Relaxed structures: Fm-3m K2SnCl6(100) on I4/mmm CaO2(001)

2 cells of K2SnCl6(100) on 9 of CaO2(001), with [010] along [100]; the film is strained by −0.6% and −0.6% in the plane and +0.7% along its normal. The learned potential PET-MAD placed the film on the substrate, for up to three pairs of terminations. DFT then relaxed up to 6 Å on each side of the interface, with the rest of the substrate held and the rest of the film rigid, and the same atoms of each slab alone.

The interface (54 Ca, 48 Cl, 16 K, 108 O and 8 Sn atoms), relaxed in r2SCAN+rVV10:
234
Lattice="9.8194 0 0 0 9.8194 0 0 0 53.76" pbc="T T F"
O 3.271 3.264 6.688
O 6.544 3.264 6.688
O 9.817 3.264 6.688
O 3.271 6.537 6.688
O 6.544 6.537 6.688
O 9.817 6.537 6.688
O 3.271 9.81 6.688
O 6.544 9.81 6.688
O 9.817 9.81 6.688
Ca 1.634 1.629 7.51
Ca 4.907 1.629 7.51
Ca 8.18 1.629 7.51
Ca 1.634 4.902 7.51
Ca 4.907 4.902 7.51
Ca 8.18 4.902 7.51
Ca 1.634 8.175 7.51
Ca 4.907 8.175 7.51
Ca 8.18 8.175 7.51
O 0 3.267 8.197
O 3.273 3.267 8.197
O 6.546 3.267 8.197
O 0 6.54 8.197
O 3.273 6.54 8.197
O 6.546 6.54 8.197
O 0 9.813 8.197
O 3.273 9.813 8.197
O 6.546 9.813 8.197
O 1.622 1.641 10.05
O 4.895 1.641 10.05
O 8.168 1.641 10.05
O 1.622 4.914 10.05
O 4.895 4.914 10.05
O 8.168 4.914 10.05
O 1.622 8.188 10.05
O 4.895 8.188 10.05
O 8.168 8.188 10.05
Ca 3.264 0.001 10.812
Ca 6.537 0.001 10.812
Ca 9.81 0.001 10.812
Ca 3.264 3.274 10.812
Ca 6.537 3.274 10.812
Ca 9.81 3.274 10.812
Ca 3.264 6.547 10.812
Ca 6.537 6.547 10.812
Ca 9.81 6.547 10.812
O 1.637 1.637 11.547
O 4.91 1.637 11.547
O 8.183 1.637 11.547
O 1.637 4.91 11.547
O 4.91 4.91 11.547
O 8.183 4.91 11.547
O 1.637 8.183 11.547
O 4.91 8.183 11.547
O 8.183 8.183 11.547
O 0 0 13.361
O 3.273 0 13.361
O 6.546 0 13.361
O 0 3.273 13.361
O 3.273 3.273 13.361
O 6.546 3.273 13.361
O 0 6.546 13.361
O 3.273 6.546 13.361
O 6.546 6.546 13.361
Ca 1.637 1.637 14.112
Ca 4.91 1.637 14.112
Ca 8.183 1.637 14.112
Ca 1.637 4.91 14.112
Ca 4.91 4.91 14.112
Ca 8.183 4.91 14.112
Ca 1.637 8.183 14.112
Ca 4.91 8.183 14.112
Ca 8.183 8.183 14.112
O 0 0 14.864
O 3.273 0 14.864
O 6.546 0 14.864
O 0 3.273 14.864
O 3.273 3.273 14.864
O 6.546 3.273 14.864
O 0 6.546 14.864
O 3.273 6.546 14.864
O 6.546 6.546 14.864
O 1.637 1.637 16.678
O 4.91 1.637 16.678
O 8.183 1.637 16.678
O 1.637 4.91 16.678
O 4.91 4.91 16.678
O 8.183 4.91 16.678
O 1.637 8.183 16.678
O 4.91 8.183 16.678
O 8.183 8.183 16.678
Ca 0 0 17.429
Ca 3.273 0 17.429
Ca 6.546 0 17.429
Ca 0 3.273 17.429
Ca 3.273 3.273 17.429
Ca 6.546 3.273 17.429
Ca 0 6.546 17.429
Ca 3.273 6.546 17.429
Ca 6.546 6.546 17.429
O 1.637 1.637 18.181
O 4.91 1.637 18.181
O 8.183 1.637 18.181
O 1.637 4.91 18.181
O 4.91 4.91 18.181
O 8.183 4.91 18.181
O 1.637 8.183 18.181
O 4.91 8.183 18.181
O 8.183 8.183 18.181
O 0 0 19.995
O 3.273 0 19.995
O 6.546 0 19.995
O 0 3.273 19.995
O 3.273 3.273 19.995
O 6.546 3.273 19.995
O 0 6.546 19.995
O 3.273 6.546 19.995
O 6.546 6.546 19.995
Ca 1.647 1.612 20.739
Ca 8.178 1.641 20.701
Ca 1.62 4.9 20.706
Ca 4.931 4.888 20.703
Ca 8.189 8.149 20.704
Ca 4.902 8.176 20.738
Ca 4.92 1.63 20.808
Ca 8.186 4.894 20.806
Ca 1.626 8.157 20.807
O 0.007 3.24 21.489
O 3.261 3.285 21.481
O 6.564 3.257 21.492
O 3.295 6.46 21.479
O 6.547 6.52 21.489
O 9.812 6.508 21.493
O 3.275 9.788 21.482
O 6.593 9.773 21.48
O 9.766 9.807 21.48
O 4.813 1.533 23.22
O 1.772 8.309 23.202
O 1.582 1.698 23.3
O 4.976 8.125 23.299
O 8.126 1.672 23.409
O 4.944 4.85 23.409
O 1.587 4.972 23.41
O 8.251 8.134 23.417
O 8.18 4.906 23.452
Ca 3.274 3.252 23.889
Ca 3.267 6.566 23.882
Ca 0.028 9.81 23.879
Ca 6.532 9.815 23.89
Ca 9.815 3.268 24.046
Ca 6.545 6.537 24.045
Ca 3.281 -0.001 24.089
Ca 6.561 3.282 24.361
Ca 9.788 6.509 24.388
O 4.935 1.65 24.707
O 1.601 8.142 24.679
O 1.665 1.589 24.797
O 4.868 8.198 24.798
O 8.25 1.56 24.906
O 1.692 4.823 24.905
O 4.85 4.964 24.908
O 8.102 8.223 24.914
O 8.177 4.888 24.959
Cl 5.84 2.585 27.158
Cl 0.716 7.223 27.151
K 8.213 0.009 27.493
K 3.318 4.91 27.508
Cl 0.899 0.023 29.446
Cl 3.324 7.415 29.456
Cl 5.828 0.107 29.593
Cl 3.405 2.535 29.628
Sn 5.843 2.543 29.628
Cl 8.269 2.502 29.615
Sn 0.898 7.417 29.611
Cl 5.805 4.97 29.653
Cl 8.29 7.455 29.746
Cl 0.933 4.991 29.755
K 3.386 0.085 32.036
Cl 1.024 7.551 32.038
K 8.283 0.071 32.133
Cl 5.841 2.509 32.062
K 3.373 4.982 32.137
K 8.272 4.97 32.081
Cl 0.906 2.483 32.153
Cl 5.784 7.435 32.153
Cl 5.837 0.042 34.593
Cl 0.886 0.083 34.596
Sn 0.906 2.518 34.594
Cl 3.341 2.498 34.593
Cl 8.291 2.537 34.595
Cl 0.927 4.952 34.593
Cl 5.795 4.992 34.596
Cl 3.381 7.447 34.595
Sn 5.816 7.427 34.594
Cl 8.25 7.408 34.593
Cl 0.906 2.518 37.035
Cl 5.816 7.428 37.035
K 3.359 0.061 37.083
K 8.269 0.063 37.081
Cl 5.814 2.516 37.13
K 3.359 4.973 37.081
K 8.269 4.971 37.083
Cl 0.905 7.425 37.13
Cl 0.927 0.042 39.57
Cl 5.795 0.083 39.573
Cl 3.381 2.537 39.572
Sn 5.816 2.518 39.571
Cl 8.25 2.498 39.57
Cl 0.886 4.992 39.573
Cl 5.837 4.952 39.57
Sn 0.906 7.427 39.571
Cl 3.341 7.408 39.57
Cl 8.291 7.447 39.572
K 3.358 0.067 41.997
Cl 5.811 2.516 42.011
K 8.268 4.977 41.997
Cl 0.902 7.425 42.011
K 8.267 0.064 42.085
Cl 0.924 2.535 42.144
K 3.357 4.973 42.085
Cl 5.833 7.445 42.144
Cl 0.904 0.079 44.53
Cl 8.292 2.527 44.526
Cl 5.814 4.989 44.53
Cl 3.382 7.436 44.526
Cl 5.811 0.037 44.575
Sn 0.909 2.515 44.592
Cl 3.343 2.502 44.571
Cl 0.901 4.947 44.575
Sn 5.819 7.425 44.592
Cl 8.253 7.412 44.571
K 3.326 0.033 46.48
K 8.235 4.943 46.48
Cl 0.887 2.492 47.051
Cl 5.797 7.402 47.051

The strained slab of Fm-3m K2SnCl6(100) alone (48 Cl, 16 K and 8 Sn atoms), relaxed in r2SCAN+rVV10:
72
Lattice="9.8194 0 0 0 9.8194 0 0 0 33.6" pbc="T T F"
Cl 5.775 2.475 6.833
Cl 0.883 7.349 6.829
K 8.206 0.017 7.396
K 3.301 4.929 7.408
Cl 0.902 0.047 9.25
Sn 5.822 2.523 9.289
Cl 8.255 2.508 9.292
Cl 5.814 4.954 9.29
Sn 0.916 7.435 9.286
Cl 3.349 7.422 9.301
Cl 5.818 0.088 9.378
Cl 3.388 2.527 9.382
Cl 0.914 5 9.409
Cl 8.3 7.435 9.364
Cl 5.86 2.562 11.74
Cl 0.94 7.504 11.735
K 3.363 0.072 11.786
K 8.264 4.979 11.783
K 8.274 0.074 11.892
Cl 0.895 2.502 11.871
K 3.36 4.987 11.891
Cl 5.809 7.42 11.87
Cl 5.837 0.043 14.312
Cl 0.886 0.084 14.315
Sn 0.906 2.519 14.313
Cl 3.341 2.499 14.312
Cl 8.291 2.538 14.314
Cl 0.927 4.953 14.312
Cl 5.796 4.993 14.315
Cl 3.381 7.448 14.314
Sn 5.816 7.428 14.313
Cl 8.25 7.409 14.312
K 3.359 0.062 16.803
K 8.269 0.064 16.801
Cl 0.906 2.519 16.755
Cl 5.814 2.517 16.85
K 3.359 4.974 16.801
K 8.269 4.972 16.803
Cl 0.905 7.426 16.85
Cl 5.816 7.429 16.755
Cl 0.927 0.043 19.289
Cl 5.796 0.084 19.293
Cl 3.381 2.538 19.291
Sn 5.816 2.519 19.29
Cl 8.25 2.499 19.289
Cl 0.886 4.993 19.293
Cl 5.837 4.953 19.289
Sn 0.906 7.428 19.29
Cl 3.341 7.409 19.289
Cl 8.291 7.448 19.291
K 3.358 0.068 21.716
Cl 5.811 2.517 21.73
K 8.268 4.978 21.716
Cl 0.902 7.426 21.73
K 8.267 0.065 21.805
K 3.357 4.975 21.805
Cl 0.924 2.536 21.864
Cl 5.834 7.446 21.864
Cl 0.905 0.08 24.249
Cl 8.292 2.528 24.246
Cl 5.814 4.99 24.249
Cl 3.382 7.438 24.246
Cl 5.811 0.038 24.294
Sn 0.909 2.516 24.312
Cl 3.344 2.503 24.291
Cl 0.901 4.948 24.294
Sn 5.819 7.426 24.312
Cl 8.253 7.413 24.291
K 3.326 0.034 26.199
K 8.235 4.944 26.199
Cl 0.887 2.493 26.771
Cl 5.797 7.403 26.771
